Relaxed structures from a DFT study of interstitial H near the interface of monoclinic HfO2(001) on amorphous SiO2

They can include metastable forms and reference structures, such as a clean host or a free molecule. Learned potentials proposed many of the starting structures, and made any amorphous part.

A periodic cell (HHf50O178Si39, charge +1), relaxed in r2SCAN:
268
Lattice="11.4649 0 0 0.1224 11.5557 0 0 0 26.6217" pbc="T T T"
O 10.488 1.863 0.122
O 0.566 4.097 0.058
O 2.863 8.632 0.085
O 7.951 8.835 0.118
O 3.432 11.317 0.078
O 1.116 6.721 0.16
O 6.139 4.163 0.299
O 2.769 2.295 0.512
O 9.671 5.257 0.464
O 0.574 9.308 0.51
O 7.443 0.254 0.623
O 5.48 7.018 0.731
Hf 5.668 11.409 0.701
Hf 3.582 6.792 0.959
Hf 9.989 9.055 1.005
Hf 0.779 2.21 1.252
Hf 7.734 4.479 1.253
Hf 9.107 0.793 1.416
Hf 4.711 3.188 1.393
Hf 0.15 5.598 1.614
Hf 2.408 10.094 1.557
O 3.613 4.91 1.747
Hf 6.826 7.996 1.696
O 1.188 0.307 1.775
O 8.306 2.687 1.808
O 5.859 9.734 1.895
O 10.595 7.344 1.963
O 5.467 1.447 2.36
O 7.759 6.168 2.443
O 10.128 10.686 2.395
O 0.911 3.769 2.545
O 3.298 8.351 2.559
O 8.613 8.675 2.732
O 10.812 1.737 2.752
O 6.296 4.021 2.822
O 1.677 6.281 2.813
O 3.859 10.968 2.769
O 3.541 2.858 3.229
O 10.325 5.118 3.221
O 8.139 0.558 3.288
O 1.249 9.735 3.269
O 5.883 7.575 3.492
Hf 0.215 0.002 3.677
Hf 7.141 2.296 3.706
Hf 2.62 4.62 3.712
Hf 9.487 6.972 3.723
Hf 4.837 9.356 3.759
Hf 3.972 1.055 4.04
Hf 1.777 7.937 4.144
Hf 8.661 10.304 4.12
Hf 10.857 3.354 4.171
Hf 6.316 5.687 4.188
O 1.937 0.788 4.405
O 8.854 3.038 4.506
O 4.322 5.386 4.477
O 11.226 7.564 4.545
O 6.653 10.025 4.464
O 5.866 1.315 5.036
O 10.549 10.555 5.048
O 1.313 3.64 5.102
O 8.223 5.931 5.111
O 3.652 8.253 5.16
O 11.154 1.472 5.344
O 4.372 10.732 5.347
O 6.602 3.782 5.388
O 2.065 6.083 5.412
O 8.951 8.388 5.377
O 3.595 2.047 5.904
O 1.362 8.972 5.92
O 8.278 11.299 5.935
O 10.497 4.385 5.96
O 5.957 6.588 6.056
Hf 1.593 1.737 6.302
Hf 6.276 10.958 6.314
Hf 8.478 4.054 6.364
Hf 3.926 6.355 6.393
Hf 10.85 8.617 6.353
Hf 9.906 0.418 6.727
Hf 5.318 2.749 6.731
Hf 0.776 5.063 6.8
Hf 7.701 7.346 6.804
Hf 3.108 9.653 6.757
O 2.139 11.444 7.04
O 8.971 2.237 7.134
O 4.367 4.532 7.142
O 6.715 9.121 7.103
O 11.318 6.856 7.231
O 10.882 10.27 7.645
O 6.21 1.044 7.661
O 1.654 3.348 7.713
O 8.577 5.648 7.773
O 4.006 7.951 7.77
O 4.78 10.515 7.936
O 0.1 1.286 7.955
O 7.015 3.622 8.001
O 2.445 5.913 8.044
O 9.352 8.189 8.035
O 8.83 0.081 8.527
O 4.277 2.428 8.544
O 2.006 9.295 8.51
O 11.157 4.706 8.625
O 6.67 7.031 8.689
Hf 7.912 1.872 8.919
Hf 1.089 11.111 8.889
Hf 3.323 4.207 8.991
Hf 5.667 8.804 8.957
Hf 10.232 6.513 9.082
Hf 4.703 0.594 9.298
Hf 0.161 2.892 9.385
Hf 9.382 9.826 9.37
Hf 7.1 5.203 9.453
Hf 2.496 7.553 9.47
O 2.707 0.247 9.671
O 7.392 9.534 9.728
O 9.638 2.437 9.873
O 5.094 4.886 9.868
O 0.531 7.097 9.926
O 11.264 10.125 10.209
O 6.593 0.837 10.259
O 2.027 3.173 10.307
O 8.97 5.38 10.411
O 4.435 7.73 10.398
O 7.335 3.29 10.544
O 5.137 10.229 10.52
O 0.46 0.989 10.551
O 2.832 5.601 10.647
O 9.692 7.92 10.729
O 4.318 1.615 11.078
O 2.116 8.838 11.114
O 8.971 10.951 11.143
O 11.256 3.863 11.267
Hf 2.313 1.204 11.541
O 6.716 6.105 11.524
Hf 9.217 3.619 11.607
Hf 4.71 5.912 11.648
Hf 7.062 10.455 11.614
Hf 0.118 8.248 11.721
Hf 6.132 2.189 11.807
Hf 10.754 11.532 11.842
Hf 3.86 9.461 11.914
Hf 1.556 4.588 12.048
Hf 8.416 7.021 12.382
O 7.526 8.749 12.372
O 3.031 11.139 12.36
O 5.007 3.847 12.501
O 1.468 6.877 12.584
O 11.005 9.83 12.718
O 9.642 1.654 12.802
O 7.214 0.662 12.887
O 2.538 2.883 12.852
O 4.015 7.703 13.011
O 0.703 0.658 13.148
O 7.609 3.068 13.058
O 9.358 4.928 13.105
O 5.464 10.498 13.096
O 10.487 7.065 13.172
O 3.288 5.386 13.288
O 4.776 1.583 13.615
Si 3.994 3.088 13.555
Si 2.72 6.881 13.606
Si 8.253 1.701 13.658
O 0.481 4.777 13.671
Si 10.592 5.582 13.951
Si 5.035 0.035 14.255
O 1.606 9.826 14.271
O 8.083 6.923 14.359
Si 0.843 11.297 14.472
O 3.867 3.496 15.068
O 2.303 7.405 15.084
O 3.936 11.007 15.097
O 10.797 11.041 15.056
O 8.208 1.676 15.281
O 6.143 0.244 15.4
Si 1.601 8.799 15.541
O 8.948 9.135 15.528
O 10.414 5.401 15.553
O 1.539 0.424 15.715
Si 8.225 7.681 15.758
O 11.509 8.638 15.931
Si 10.344 9.783 15.989
Si 6.892 1.391 16.241
Si 2.906 11.12 16.32
O 5.999 2.746 16.428
O 6.758 7.869 16.388
Si 4.603 3.587 16.489
O 2.418 9.604 16.703
O 4.773 5.17 16.755
O 9.032 6.93 16.983
Si 10.254 5.881 17.085
O 3.541 2.985 17.538
O 10.231 10.322 17.494
O 3.429 0.326 17.578
O 0.152 6.596 17.592
O 4.57 7.724 17.646
O 7.207 0.796 17.711
Si 6.081 8.334 17.76
Si 4.204 6.16 17.908
O 6.315 9.92 17.852
O 2.626 5.998 18.116
O 10.011 4.712 18.232
Si 3.087 1.698 18.382
O 1.51 1.708 18.704
Si 7.034 11.088 18.712
Si 1.215 6.375 18.779
Si 10.064 10.582 19.063
O 4.989 5.671 19.239
O 6.67 7.711 19.156
O 8.468 10.685 19.372
O 10.748 0.367 19.452
O 3.98 1.738 19.713
Si 10.722 4.386 19.683
O 0.67 5.18 19.727
O 1.359 7.713 19.66
Si 0.387 1.469 19.849
O 10.755 9.375 19.91
O 5.95 11.38 19.876
O 11.015 2.836 19.988
Si 6.159 6.449 20.022
O 7.402 5.471 20.305
Si 0.733 8.923 20.495
O 1.82 10.134 20.473
Si 4.829 0.786 20.692
O 9.819 4.871 20.951
O 1.183 1.013 21.216
O 5.852 1.711 21.525
Si 8.336 5.024 21.538
O 5.491 6.839 21.463
Si 2.205 11.254 21.594
O 3.81 11.554 21.574
O 5.212 4.199 21.959
O 0.537 8.488 22.061
O 7.745 3.619 22.152
Si 6.245 3.013 22.366
Si 5.04 5.708 22.525
O 8.325 6.207 22.688
O 1.728 10.619 23.041
O 3.554 5.859 23.087
Si 0.745 9.358 23.409
O 6.005 5.822 23.826
O 6.052 2.511 23.906
Si 7.384 6.611 23.963
O 10.777 9.846 23.954
H 11.182 6.25 24.129
O 10.096 0.731 24.339
O 1.696 4.756 24.308
O 7.115 8.163 24.27
O 11.195 3.023 24.444
Si 3.243 5.21 24.543
O 8.269 10.412 24.505
O 3.517 1.441 24.581
O 1.284 8.367 24.583
O 10.776 5.585 24.716
Si 9.792 10.784 24.806
Si 4.797 2.439 24.898
O 4.104 3.895 24.925
Si 0.421 4.309 25.099
Si 11.068 1.618 25.226
O 8.146 5.995 25.274
Si 7.267 9.415 25.311
O 1.112 1.091 25.654
O 3.433 6.242 25.706
O 5.933 10.188 25.736
Si 9.617 6.277 25.837
O 10.129 7.757 25.942
Si 2.753 1.093 25.973
Si 1.365 8.213 26.194
O 5.2 1.835 26.368
O 9.971 10.783 26.422

A periodic cell (HHf50O178Si39, net moment 1 μB), relaxed in r2SCAN:
268
Lattice="11.4649 0 0 0.1224 11.5557 0 0 0 26.6217" pbc="T T T"
O 10.489 1.836 0.108
O 0.523 4.081 0.061
O 2.876 8.645 0.09
O 7.932 8.838 0.114
O 3.443 11.324 0.086
O 1.167 6.735 0.202
O 6.154 4.165 0.304
O 2.776 2.299 0.512
O 9.64 5.304 0.531
O 0.584 9.314 0.511
O 7.447 0.251 0.628
Hf 5.672 11.405 0.693
O 5.452 7.013 0.761
Hf 3.541 6.784 0.958
Hf 9.992 9.02 0.979
Hf 0.777 2.236 1.226
Hf 7.759 4.493 1.246
Hf 9.119 0.788 1.405
Hf 4.726 3.196 1.387
Hf 2.403 10.101 1.549
Hf 0.13 5.587 1.586
Hf 6.82 7.988 1.682
O 1.187 0.315 1.774
O 8.307 2.689 1.81
O 3.608 4.899 1.751
O 5.853 9.728 1.892
O 10.629 7.358 2.004
O 5.472 1.45 2.365
O 10.129 10.692 2.402
O 0.912 3.776 2.548
O 7.748 6.167 2.467
O 3.289 8.358 2.567
O 10.812 1.75 2.743
O 8.612 8.672 2.726
O 6.294 4.024 2.825
O 1.679 6.277 2.819
O 3.859 10.972 2.772
O 3.545 2.857 3.233
O 10.326 5.119 3.234
O 8.141 0.561 3.29
O 1.247 9.739 3.274
O 5.888 7.583 3.502
Hf 0.211 0.006 3.657
Hf 7.142 2.297 3.691
Hf 2.619 4.621 3.7
Hf 9.493 6.974 3.714
Hf 4.835 9.354 3.75
Hf 3.974 1.057 4.03
Hf 1.773 7.936 4.131
Hf 8.667 10.304 4.101
Hf 10.859 3.356 4.159
Hf 6.318 5.69 4.178
O 1.936 0.791 4.407
O 8.854 3.042 4.507
O 4.321 5.394 4.476
O 6.653 10.035 4.457
O 11.227 7.559 4.565
O 5.866 1.316 5.037
O 10.549 10.553 5.048
O 1.31 3.638 5.103
O 8.222 5.93 5.121
O 3.648 8.249 5.161
O 11.149 1.471 5.34
O 4.371 10.727 5.348
O 6.6 3.783 5.39
O 2.062 6.08 5.418
O 8.949 8.388 5.376
O 3.595 2.045 5.908
O 1.363 8.973 5.923
O 8.28 11.298 5.932
O 10.498 4.383 5.966
O 5.957 6.588 6.06
Hf 1.592 1.737 6.288
Hf 10.851 8.619 6.346
Hf 6.279 10.96 6.3
Hf 8.479 4.056 6.353
Hf 3.927 6.356 6.382
Hf 9.905 0.417 6.713
Hf 5.318 2.748 6.72
Hf 3.107 9.653 6.746
Hf 0.774 5.063 6.79
Hf 7.702 7.345 6.793
O 2.137 11.445 7.04
O 8.969 2.236 7.133
O 4.364 4.531 7.14
O 6.712 9.121 7.1
O 11.316 6.856 7.237
O 10.881 10.275 7.646
O 6.212 1.047 7.66
O 1.653 3.351 7.714
O 8.577 5.651 7.776
O 4.005 7.954 7.77
O 4.78 10.519 7.935
O 0.1 1.29 7.952
O 7.016 3.626 8
O 2.445 5.917 8.046
O 9.351 8.193 8.035
O 8.828 0.082 8.525
O 4.279 2.43 8.546
O 2.007 9.297 8.51
O 11.155 4.707 8.629
O 6.668 7.033 8.691
Hf 7.912 1.872 8.908
Hf 5.667 8.806 8.946
Hf 1.088 11.112 8.88
Hf 3.322 4.207 8.98
Hf 10.231 6.514 9.074
Hf 4.705 0.595 9.289
Hf 0.161 2.892 9.376
Hf 7.101 5.204 9.442
Hf 9.381 9.83 9.359
Hf 2.495 7.554 9.458
O 2.707 0.249 9.67
O 7.392 9.536 9.725
O 9.637 2.438 9.872
O 5.094 4.889 9.864
O 0.53 7.101 9.924
O 11.262 10.124 10.207
O 6.592 0.836 10.256
O 2.025 3.171 10.306
O 8.965 5.382 10.412
O 4.431 7.73 10.397
O 0.46 0.989 10.547
O 7.333 3.29 10.541
O 5.136 10.228 10.516
O 2.829 5.598 10.643
O 9.689 7.919 10.729
O 4.318 1.613 11.077
O 2.112 8.842 11.111
O 8.968 10.952 11.14
O 11.254 3.863 11.266
Hf 2.313 1.204 11.532
O 6.713 6.108 11.525
Hf 9.216 3.621 11.598
Hf 4.707 5.915 11.638
Hf 7.06 10.454 11.606
Hf 0.116 8.251 11.713
Hf 6.132 2.189 11.8
Hf 10.752 11.533 11.834
Hf 3.856 9.463 11.906
Hf 1.556 4.586 12.038
Hf 8.414 7.021 12.373
O 7.526 8.751 12.369
O 3.03 11.141 12.361
O 5.006 3.846 12.496
O 1.464 6.879 12.576
O 11.003 9.833 12.715
O 9.64 1.652 12.801
O 2.537 2.882 12.85
O 7.211 0.662 12.884
O 4.009 7.712 13.013
O 0.699 0.66 13.144
O 7.607 3.068 13.056
O 9.358 4.929 13.1
O 5.462 10.496 13.093
O 10.485 7.068 13.17
O 3.287 5.391 13.281
Si 3.994 3.087 13.549
O 4.774 1.582 13.616
Si 2.715 6.884 13.599
Si 8.25 1.7 13.653
O 0.483 4.78 13.666
Si 10.593 5.584 13.942
Si 5.031 0.033 14.249
O 1.599 9.825 14.266
O 8.071 6.923 14.354
Si 0.836 11.295 14.465
O 3.871 3.504 15.061
O 2.291 7.404 15.077
O 3.93 11.008 15.092
O 10.788 11.042 15.051
O 8.203 1.671 15.277
O 6.138 0.237 15.396
O 10.411 5.402 15.543
Si 1.591 8.797 15.536
O 8.938 9.135 15.516
O 1.531 0.42 15.71
Si 8.217 7.68 15.752
O 11.5 8.642 15.926
Si 10.332 9.784 15.982
Si 6.888 1.383 16.238
Si 2.898 11.117 16.315
O 5.995 2.739 16.425
O 6.756 7.863 16.397
Si 4.601 3.584 16.486
O 2.412 9.6 16.697
O 4.777 5.165 16.761
O 9.03 6.933 16.972
Si 10.25 5.882 17.075
O 3.534 2.978 17.525
O 10.208 10.325 17.484
O 3.421 0.322 17.574
O 0.146 6.602 17.579
O 4.564 7.719 17.643
O 7.202 0.787 17.707
Si 6.077 8.323 17.772
Si 4.197 6.155 17.911
O 6.315 9.909 17.86
O 2.616 5.996 18.095
O 10.003 4.709 18.212
Si 3.079 1.695 18.377
O 1.502 1.71 18.691
Si 7.028 11.084 18.716
Si 1.208 6.376 18.767
Si 10.059 10.58 19.057
O 4.966 5.668 19.247
O 6.647 7.698 19.173
O 10.743 0.367 19.435
O 8.464 10.685 19.374
O 1.359 7.713 19.645
O 3.976 1.738 19.703
Si 10.706 4.387 19.672
O 0.661 5.169 19.696
Si 0.378 1.472 19.839
O 10.757 9.372 19.889
O 5.94 11.381 19.872
O 11.001 2.834 19.967
Si 6.134 6.437 20.047
O 7.376 5.457 20.316
Si 0.736 8.925 20.487
O 1.818 10.143 20.451
Si 4.82 0.79 20.692
O 9.794 4.873 20.921
O 1.175 1.017 21.2
O 5.847 1.713 21.517
Si 8.326 5.022 21.55
O 5.458 6.826 21.48
O 3.675 0.002 21.566
Si 2.191 11.254 21.588
O 5.22 4.194 21.981
O 0.544 8.501 22.044
O 7.751 3.602 22.147
H 0.637 5.842 22.276
Si 6.251 3.005 22.375
Si 5.029 5.699 22.563
O 8.294 6.2 22.689
O 1.706 10.625 23.026
O 3.538 5.823 23.112
Si 0.741 9.343 23.41
O 6.067 2.481 23.906
O 6 5.826 23.852
Si 7.39 6.604 23.992
O 10.767 9.81 23.957
O 10.117 0.7 24.332
O 7.104 8.166 24.26
O 11.222 2.986 24.419
O 1.72 4.65 24.385
O 8.268 10.411 24.503
O 3.533 1.438 24.588
Si 3.223 5.172 24.572
O 1.334 8.409 24.59
O 10.716 5.506 24.763
Si 9.797 10.764 24.807
Si 4.815 2.432 24.907
O 4.155 3.895 24.95
Si 0.329 4.354 25.071
Si 11.084 1.61 25.207
O 8.144 6.022 25.309
Si 7.263 9.412 25.302
O 1.122 1.069 25.663
O 3.447 6.231 25.713
O 5.931 10.197 25.724
Si 9.685 6.218 25.779
Si 2.756 1.096 25.974
O 10.134 7.73 26.003
Si 1.376 8.219 26.19
O 5.22 1.828 26.376
O 9.966 10.767 26.425

A periodic cell (HHf50O178Si39, net moment 1 μB), relaxed in r2SCAN:
268
Lattice="11.4649 0 0 0.1224 11.5557 0 0 0 26.6217" pbc="T T T"
O 10.593 1.828 0.104
O 0.631 4.16 0.066
O 2.874 8.635 0.096
O 7.939 8.822 0.102
O 3.497 11.276 0.114
O 1.185 6.734 0.186
O 6.081 4.183 0.274
O 2.749 2.235 0.415
O 9.633 5.259 0.529
O 0.569 9.307 0.499
O 7.462 0.265 0.599
Hf 5.705 11.403 0.702
O 5.39 7.004 0.836
Hf 9.982 9.025 0.975
Hf 3.471 6.785 1.052
Hf 7.699 4.486 1.221
Hf 0.858 2.224 1.35
Hf 9.164 0.799 1.382
Hf 4.702 3.171 1.383
Hf 0.11 5.604 1.605
Hf 2.416 10.089 1.572
O 3.571 4.861 1.733
Hf 6.807 7.979 1.684
O 1.19 0.269 1.771
O 8.255 2.688 1.761
O 5.87 9.733 1.899
O 10.622 7.372 1.996
O 5.455 1.441 2.354
O 10.124 10.67 2.376
O 7.736 6.154 2.451
O 0.88 3.875 2.573
O 3.313 8.357 2.578
O 10.645 1.735 2.714
O 8.6 8.666 2.72
O 6.262 4.014 2.805
O 1.727 6.319 2.78
O 3.86 10.956 2.8
O 3.47 2.819 3.195
O 10.317 5.14 3.25
O 8.122 0.548 3.257
O 1.247 9.73 3.275
O 5.911 7.59 3.521
Hf 0.232 0.058 3.633
Hf 7.152 2.286 3.666
Hf 2.602 4.617 3.7
Hf 9.487 6.977 3.719
Hf 4.857 9.358 3.769
Hf 3.973 1.047 4.043
Hf 10.874 3.326 4.135
Hf 1.772 7.955 4.139
Hf 8.682 10.313 4.083
Hf 6.318 5.682 4.174
O 1.977 0.713 4.473
O 8.847 3.041 4.491
O 4.318 5.39 4.461
O 6.669 10.037 4.463
O 11.23 7.564 4.559
O 5.875 1.322 5.029
O 10.557 10.569 5.037
O 1.33 3.621 5.11
O 8.22 5.935 5.116
O 3.654 8.252 5.165
O 11.171 1.481 5.333
O 6.6 3.794 5.38
O 2.057 6.074 5.405
O 8.954 8.391 5.377
O 4.396 10.724 5.37
O 3.608 2.064 5.903
O 1.369 8.976 5.935
O 8.292 11.313 5.918
O 10.506 4.371 5.951
O 5.955 6.587 6.057
Hf 1.608 1.731 6.292
Hf 8.491 4.052 6.333
Hf 10.854 8.624 6.34
Hf 6.3 10.962 6.302
Hf 3.926 6.356 6.374
Hf 9.92 0.415 6.697
Hf 5.332 2.753 6.713
Hf 0.773 5.055 6.779
Hf 7.704 7.343 6.787
Hf 3.118 9.655 6.753
O 8.98 2.235 7.126
O 4.37 4.534 7.138
O 6.725 9.122 7.105
O 2.167 11.45 7.075
O 11.317 6.853 7.228
O 10.892 10.277 7.644
O 6.22 1.051 7.658
O 1.661 3.354 7.72
O 8.583 5.65 7.767
O 4.012 7.953 7.77
O 4.794 10.516 7.947
O 0.109 1.288 7.951
O 7.025 3.625 7.991
O 2.449 5.92 8.038
O 9.357 8.194 8.035
O 8.831 0.077 8.512
O 4.284 2.428 8.543
O 2.014 9.295 8.516
O 11.157 4.704 8.622
O 6.674 7.031 8.687
Hf 7.922 1.87 8.897
Hf 5.674 8.804 8.947
Hf 1.097 11.111 8.883
Hf 3.325 4.207 8.972
Hf 10.239 6.513 9.065
Hf 4.711 0.597 9.287
Hf 0.171 2.891 9.371
Hf 7.109 5.201 9.429
Hf 9.386 9.833 9.352
Hf 2.501 7.551 9.454
O 2.718 0.237 9.688
O 7.401 9.528 9.732
O 9.646 2.433 9.87
O 5.102 4.888 9.861
O 0.535 7.102 9.921
O 11.264 10.119 10.208
O 6.599 0.834 10.252
O 2.032 3.168 10.308
O 8.97 5.379 10.405
O 4.435 7.727 10.397
O 0.468 0.986 10.548
O 7.34 3.289 10.533
O 5.146 10.225 10.523
O 2.833 5.596 10.638
O 9.695 7.911 10.735
O 4.326 1.613 11.08
O 2.116 8.845 11.114
O 8.974 10.957 11.136
O 11.261 3.868 11.262
Hf 2.321 1.201 11.535
O 6.722 6.114 11.525
Hf 9.223 3.625 11.587
Hf 4.717 5.917 11.627
Hf 7.068 10.452 11.607
Hf 0.121 8.252 11.71
Hf 6.141 2.19 11.791
Hf 10.757 11.531 11.83
Hf 3.857 9.467 11.906
Hf 1.563 4.585 12.033
Hf 8.424 7.022 12.369
O 7.544 8.755 12.382
O 3.041 11.146 12.381
O 5.015 3.845 12.492
O 1.47 6.879 12.572
O 11.01 9.835 12.718
O 9.649 1.652 12.799
O 7.217 0.665 12.883
O 2.542 2.883 12.851
O 7.615 3.072 13.048
O 4.013 7.72 13.016
O 0.702 0.658 13.148
O 9.366 4.93 13.096
O 5.473 10.494 13.097
O 10.494 7.069 13.18
O 3.297 5.393 13.274
Si 4.002 3.088 13.542
O 4.779 1.582 13.62
Si 8.258 1.705 13.645
Si 2.723 6.884 13.592
O 0.492 4.78 13.668
Si 10.6 5.58 13.941
Si 5.037 0.033 14.247
O 1.606 9.819 14.269
O 8.084 6.919 14.359
Si 0.841 11.289 14.463
O 3.881 3.513 15.053
O 2.299 7.394 15.077
O 3.947 11 15.103
O 10.799 11.034 15.063
O 8.21 1.681 15.271
O 6.146 0.242 15.396
O 10.412 5.385 15.547
Si 1.6 8.788 15.534
O 8.947 9.133 15.539
O 1.54 0.414 15.709
Si 8.227 7.674 15.754
O 11.51 8.629 15.932
Si 10.347 9.776 15.992
Si 6.896 1.39 16.228
Si 2.905 11.108 16.314
O 6 2.743 16.428
O 6.764 7.861 16.398
Si 4.604 3.583 16.479
O 2.419 9.591 16.698
O 4.776 5.162 16.768
O 9.037 6.924 16.98
Si 10.254 5.87 17.075
O 3.532 2.972 17.514
O 10.24 10.312 17.5
O 3.415 0.312 17.583
O 0.16 6.574 17.579
O 4.568 7.719 17.648
O 7.217 0.795 17.699
Si 6.078 8.335 17.761
Si 4.206 6.155 17.916
O 6.307 9.922 17.85
O 2.629 5.983 18.134
O 10.007 4.711 18.235
Si 3.077 1.693 18.37
O 1.499 1.716 18.693
Si 7.034 11.092 18.702
Si 1.21 6.372 18.777
Si 10.063 10.58 19.065
O 4.992 5.675 19.247
O 6.66 7.723 19.167
O 10.739 0.373 19.447
O 8.465 10.682 19.365
O 1.353 7.719 19.64
O 3.972 1.746 19.7
Si 10.706 4.391 19.692
O 0.654 5.193 19.743
Si 0.382 1.471 19.844
O 10.747 9.378 19.922
O 5.954 11.4 19.864
O 11.015 2.842 19.991
Si 6.154 6.463 20.035
O 7.397 5.492 20.328
O 1.812 10.141 20.443
Si 0.732 8.924 20.493
Si 4.819 0.792 20.681
O 9.802 4.868 20.959
O 1.186 1.016 21.202
O 5.823 1.72 21.53
O 5.461 6.857 21.466
O 3.804 11.545 21.546
Si 8.324 5.026 21.566
Si 2.199 11.247 21.58
O 5.199 4.218 21.943
O 7.725 3.608 22.141
O 0.567 8.47 22.051
Si 6.221 3.022 22.366
Si 5.032 5.719 22.524
O 8.277 6.182 22.726
O 1.732 10.602 23.011
O 3.529 5.841 23.093
Si 0.75 9.344 23.41
H 1.337 5.525 23.529
O 5.958 5.825 23.848
O 6.014 2.556 23.908
O 10.78 9.836 23.933
Si 7.361 6.596 24.019
O 10.131 0.736 24.344
O 1.606 4.974 24.284
O 7.092 8.157 24.264
O 0.048 2.902 24.45
O 8.282 10.399 24.477
O 3.559 1.328 24.565
Si 3.315 5.236 24.587
O 1.329 8.383 24.581
O 10.606 5.378 24.736
Si 9.803 10.789 24.788
Si 4.766 2.389 24.9
O 3.949 3.805 24.875
Si 0.274 4.324 25.144
Si 11.208 1.517 25.238
O 8.089 5.996 25.344
Si 7.273 9.417 25.298
O 1.166 0.76 25.528
O 3.493 6.234 25.744
O 5.942 10.197 25.712
Si 9.643 6.181 25.794
Si 2.744 0.977 25.941
O 10.136 7.676 25.977
Si 1.375 8.225 26.195
O 5.218 1.839 26.362
O 9.973 10.764 26.402
